Relaxed structures: F-43m GaAs(110) on Fm-3m LuN(100)

3 cells of GaAs(110) on 6 of LuN(100), with [1-1-2] along [011]; the film is strained by +2.2% and −3.6% in the plane and +0.7% along its normal. The learned potential PET-MAD placed the film on the substrate, for up to three pairs of terminations. DFT then relaxed up to 6 Å on each side of the interface, with the rest of the substrate held and the rest of the film rigid, and the same atoms of each slab alone.

The interface (36 As, 36 Ga, 60 Lu and 60 N atoms), relaxed in r2SCAN+rVV10:
192
Lattice="6.6692 0 0 0 10.0038 0 0 0 60.48" pbc="T T F"
N 0.001 0.001 6.964
N 3.335 0.001 6.964
Lu 1.668 1.668 6.964
Lu 5.003 1.668 6.964
N 0.001 3.335 6.964
N 3.335 3.335 6.964
Lu 1.668 5.002 6.964
Lu 5.003 5.002 6.964
N 0.001 6.67 6.964
N 3.335 6.67 6.964
Lu 1.668 8.337 6.964
Lu 5.003 8.337 6.964
N 1.667 1.67 9.245
N 5.002 1.67 9.245
N 1.667 5.004 9.245
N 5.002 5.004 9.245
N 1.667 8.339 9.245
N 5.002 8.339 9.245
Lu 0.002 3.334 9.264
Lu 3.336 3.334 9.264
Lu 0.002 6.668 9.264
Lu 3.336 6.668 9.264
Lu 0.002 10.003 9.264
Lu 3.336 10.003 9.264
N 0 0 11.605
N 3.335 0 11.605
Lu 1.667 1.667 11.605
Lu 5.002 1.667 11.605
N 0 3.335 11.605
N 3.335 3.335 11.605
Lu 1.667 5.002 11.605
Lu 5.002 5.002 11.605
N 0 6.669 11.605
N 3.335 6.669 11.605
Lu 1.667 8.336 11.605
Lu 5.002 8.336 11.605
Lu 0 0 13.963
Lu 3.335 0 13.963
N 1.667 1.667 13.963
N 5.002 1.667 13.963
Lu 0 3.335 13.963
Lu 3.335 3.335 13.963
N 1.667 5.002 13.963
N 5.002 5.002 13.963
Lu 0 6.669 13.963
Lu 3.335 6.669 13.963
N 1.667 8.336 13.963
N 5.002 8.336 13.963
N 0 0 16.321
N 3.335 0 16.321
Lu 1.667 1.667 16.321
Lu 5.002 1.667 16.321
N 0 3.335 16.321
N 3.335 3.335 16.321
Lu 1.667 5.002 16.321
Lu 5.002 5.002 16.321
N 0 6.669 16.321
N 3.335 6.669 16.321
Lu 1.667 8.336 16.321
Lu 5.002 8.336 16.321
Lu 0 0 18.679
Lu 3.335 0 18.679
N 1.667 1.667 18.679
N 5.002 1.667 18.679
Lu 0 3.335 18.679
Lu 3.335 3.335 18.679
N 1.667 5.002 18.679
N 5.002 5.002 18.679
Lu 0 6.669 18.679
Lu 3.335 6.669 18.679
N 1.667 8.336 18.679
N 5.002 8.336 18.679
N 0 0 21.037
N 3.335 0 21.037
Lu 1.667 1.667 21.037
Lu 5.002 1.667 21.037
N 0 3.335 21.037
N 3.335 3.335 21.037
Lu 1.667 5.002 21.037
Lu 5.002 5.002 21.037
N 0 6.669 21.037
N 3.335 6.669 21.037
Lu 1.667 8.336 21.037
Lu 5.002 8.336 21.037
Lu 0 0 23.395
Lu 3.335 0 23.395
N 1.667 1.667 23.395
N 5.002 1.667 23.395
Lu 0 3.335 23.395
Lu 3.335 3.335 23.395
N 1.667 5.002 23.395
N 5.002 5.002 23.395
Lu 0 6.669 23.395
Lu 3.335 6.669 23.395
N 1.667 8.336 23.395
N 5.002 8.336 23.395
N 0.003 0.001 25.747
Lu 1.67 4.996 25.749
Lu 4.995 4.998 25.749
N 3.337 6.665 25.742
Lu 1.669 8.335 25.744
Lu 4.998 8.332 25.744
Lu 1.661 1.664 25.751
Lu 5.012 1.666 25.751
N 0.004 3.328 25.764
N 3.332 3.332 25.761
N 6.664 6.665 25.761
N 3.334 10 25.764
N 1.679 1.627 28.034
N 4.992 1.685 28.007
N 1.661 5.022 27.992
N 5.004 4.97 28.038
Lu 6.665 6.663 28.026
N 1.664 8.331 28.018
N 5.008 8.324 27.991
Lu 3.35 9.995 28.043
Lu 3.338 3.325 28.051
Lu 6.667 3.34 28.091
Lu 3.312 6.675 28.08
Lu 6.667 9.988 28.071
As 1.649 3.231 30.905
As 3.938 6.566 31.011
As 6.08 9.894 31.02
Ga 1.544 0.887 31.513
Ga 3.793 4.209 31.512
Ga 6.034 7.561 31.61
Ga 0.814 4.018 33.108
Ga 3.009 7.37 33.141
Ga 5.204 0.705 33.158
As 5.192 3.167 33.185
As 0.757 6.484 33.234
As 2.946 9.836 33.189
Ga 1.863 0.699 35.215
As 1.832 3.169 35.186
Ga 4.094 4.034 35.212
As 4.054 6.506 35.193
Ga 6.308 7.373 35.23
As 6.273 9.842 35.195
Ga 5.206 0.691 37.217
As 5.179 3.163 37.217
Ga 0.76 4.026 37.217
As 0.733 6.497 37.217
Ga 2.983 7.36 37.217
As 2.956 9.832 37.217
Ga 1.871 0.691 39.229
As 1.845 3.163 39.229
Ga 4.094 4.026 39.229
As 4.068 6.497 39.229
Ga 6.317 7.36 39.229
As 6.291 9.832 39.229
Ga 5.206 0.691 41.241
As 5.179 3.163 41.241
Ga 0.76 4.026 41.241
As 0.733 6.497 41.241
Ga 2.983 7.36 41.241
As 2.956 9.832 41.241
Ga 1.871 0.691 43.252
As 1.845 3.163 43.252
Ga 4.094 4.026 43.252
As 4.068 6.497 43.252
Ga 6.317 7.36 43.252
As 6.291 9.832 43.252
Ga 5.206 0.691 45.264
As 5.179 3.163 45.264
Ga 0.76 4.026 45.264
As 0.733 6.497 45.264
Ga 2.983 7.36 45.264
As 2.956 9.832 45.264
Ga 1.871 0.691 47.276
As 1.845 3.163 47.276
Ga 4.094 4.026 47.276
As 4.068 6.497 47.276
Ga 6.317 7.36 47.276
As 6.291 9.832 47.276
Ga 5.196 0.702 49.268
As 5.16 3.176 49.303
Ga 0.75 4.036 49.268
As 0.714 6.511 49.303
Ga 2.973 7.371 49.268
As 2.937 9.845 49.303
As 1.843 3.15 51.276
As 4.066 6.485 51.276
As 6.289 9.819 51.276
Ga 1.877 0.673 51.384
Ga 4.101 4.008 51.384
Ga 6.324 7.342 51.384
Ga 4.86 0.919 52.881
Ga 0.414 4.253 52.881
Ga 2.637 7.588 52.881
As 5 3.252 53.559
As 0.553 6.587 53.559
As 2.776 9.921 53.559

The strained slab of F-43m GaAs(110) alone (36 As and 36 Ga atoms), relaxed in r2SCAN+rVV10:
72
Lattice="6.6692 0 0 0 10.0038 0 0 0 35.84" pbc="T T F"
As 1.656 3.242 6.61
As 3.879 6.577 6.609
As 6.102 9.912 6.609
Ga 1.516 0.908 7.286
Ga 3.739 4.243 7.286
Ga 5.962 7.577 7.286
Ga 5.204 0.666 8.783
Ga 0.757 4.001 8.783
Ga 2.981 7.335 8.783
As 5.163 3.142 8.89
As 0.718 6.476 8.89
As 2.941 9.811 8.89
Ga 1.849 0.693 10.902
As 1.811 3.166 10.857
Ga 4.072 4.027 10.902
As 4.034 6.501 10.857
Ga 6.295 7.362 10.902
As 6.257 9.835 10.857
Ga 5.192 0.681 12.891
As 5.165 3.152 12.891
Ga 0.746 4.015 12.891
As 0.719 6.487 12.891
Ga 2.969 7.35 12.891
As 2.942 9.822 12.891
Ga 1.857 0.681 14.903
As 1.831 3.152 14.903
Ga 4.08 4.015 14.903
As 4.054 6.487 14.903
Ga 6.303 7.35 14.903
As 6.277 9.822 14.903
Ga 5.192 0.681 16.914
As 5.165 3.152 16.914
Ga 0.746 4.015 16.914
As 0.719 6.487 16.914
Ga 2.969 7.35 16.914
As 2.942 9.822 16.914
Ga 1.857 0.681 18.926
As 1.831 3.152 18.926
Ga 4.08 4.015 18.926
As 4.054 6.487 18.926
Ga 6.303 7.35 18.926
As 6.277 9.822 18.926
Ga 5.192 0.681 20.938
As 5.165 3.152 20.938
Ga 0.746 4.015 20.938
As 0.719 6.487 20.938
Ga 2.969 7.35 20.938
As 2.942 9.822 20.938
Ga 1.857 0.681 22.949
As 1.831 3.152 22.949
Ga 4.08 4.015 22.949
As 4.054 6.487 22.949
Ga 6.303 7.35 22.949
As 6.277 9.822 22.949
Ga 5.182 0.691 24.942
Ga 0.736 4.026 24.942
Ga 2.959 7.36 24.942
As 5.146 3.165 24.977
As 0.7 6.5 24.977
As 2.923 9.835 24.977
As 1.829 3.14 26.95
As 4.052 6.474 26.95
As 6.275 9.809 26.95
Ga 1.863 0.663 27.058
Ga 4.087 3.997 27.058
Ga 6.31 7.332 27.058
Ga 4.846 0.908 28.555
Ga 0.4 4.243 28.555
Ga 2.623 7.578 28.555
As 4.986 3.242 29.233
As 0.539 6.576 29.233
As 2.763 9.911 29.233
